Relaxed point defects in Sr3Ga4O9 (P-1)

Each is one defect in a periodic cell, named by the atoms that it adds and removes. Nearby atoms may have rearranged, and its site needn't be the most stable one. Unless it was free, the lattice is the bulk crystal's, which may come from another functional.

One O vacancy (Ga24O53Sr18), relaxed in r2SCAN:
95
Lattice="-8.9203 -7.7373 -0.0061 0.7408 -7.696 9.2726 -0.9339 0.0866 18.5489" pbc="T T T"
Sr -7.847 -7.339 1.743
O -5.823 -5.869 1.878
O -1.504 -2.874 2.202
Ga -2.65 -4.278 2.472
O -4.145 -3.755 3.421
O -8.036 -9.149 3.451
Sr -4.997 -6.075 4.275
Sr -0.909 -1.644 4.978
Ga -1.691 -5.736 5.174
O -3.082 -6.898 5.705
O -6.845 -6.303 5.774
O -1.861 -3.97 5.828
O -6.182 -9.743 5.919
Ga -3.482 -3.273 6.522
O -4.491 -4.766 7.003
Ga -3.578 -6.314 7.414
O -0.197 -1.82 7.386
Sr -7.057 -8.106 7.523
Sr -0.114 -4.345 7.635
O -1.935 -6.157 8.237
O -3.086 -2.54 8.23
O -4.618 -7.54 8.319
Ga -1.609 -1.427 8.441
O -5.001 -10.48 8.478
Ga -3.688 -9.164 8.536
Ga -1.594 -6.203 10.053
O -0.334 -4.835 10.092
O -7.402 -7.831 10.192
O -0.666 -7.809 10.309
O -1.218 -1.537 10.254
O -3.349 -9.206 10.357
Sr -3.011 -3.299 10.843
Sr -5.159 -11.019 10.961
Ga -8.487 -9.03 11.058
Sr -4.956 -7.336 11.086
Ga -1.731 -9.015 11.22
O -2.963 -5.831 11.177
O -7.54 -10.569 11.439
Ga -8.711 -11.949 11.734
O -8.007 -13.401 12.599
O -5.859 -5.701 12.655
O -1.274 -3.645 12.707
O -8.956 -8.472 12.776
O -5.113 -9.186 12.892
O -2.188 -8.564 12.979
Ga -1.417 -1.881 13.364
Ga -3.549 -9.778 13.647
Sr -2.125 -6.036 13.561
Sr -7.052 -9.321 14.261
Ga -7.706 -13.461 14.41
Ga -5.557 -5.751 14.468
O -6.994 -6.856 14.989
O -0.192 -6.86 14.959
O -7.85 -11.696 15.08
O -3.951 -6.304 15.096
O -1.066 -1.897 15.171
Ga -0.408 -3.37 16.047
O -1.59 -4.742 16.298
O -6.162 -9.529 16.646
Ga -7.436 -6.332 16.722
Ga -0.657 -6.293 16.675
Sr -6.085 -12.065 16.887
Sr -4.155 -8.086 16.865
Sr -3.924 -4.324 16.926
O -7.927 -13.835 17.464
O -5.766 -6.151 17.498
O -8.477 -7.55 17.619
O -1.731 -7.455 17.59
O -8.838 -10.478 17.707
Ga -7.526 -9.166 17.783
Ga -7.561 -13.885 19.276
Ga -5.393 -6.155 19.31
O -6.224 -12.603 19.351
O -4.043 -4.879 19.364
O -4.464 -7.788 19.486
O -7.152 -9.206 19.591
Sr -9.015 -10.985 20.169
Sr -2.033 -7.237 20.283
O -8.925 -13.503 20.395
Ga -5.504 -8.997 20.393
O -4.595 -10.569 20.718
Ga -5.766 -11.944 21.013
O -2.853 -5.623 21.904
O -7.248 -11.359 21.972
O -2.289 -9.069 22.004
O -5.967 -8.465 22.119
Ga -7.373 -9.602 22.651
Sr -8.13 -13.716 22.793
Sr -4.082 -9.286 23.572
O -4.949 -11.679 24.409
O -1.014 -6.166 24.37
Ga -6.42 -11.086 25.386
O -7.598 -12.448 25.714
O -3.262 -9.489 25.963
Sr -1.254 -8.004 26.082
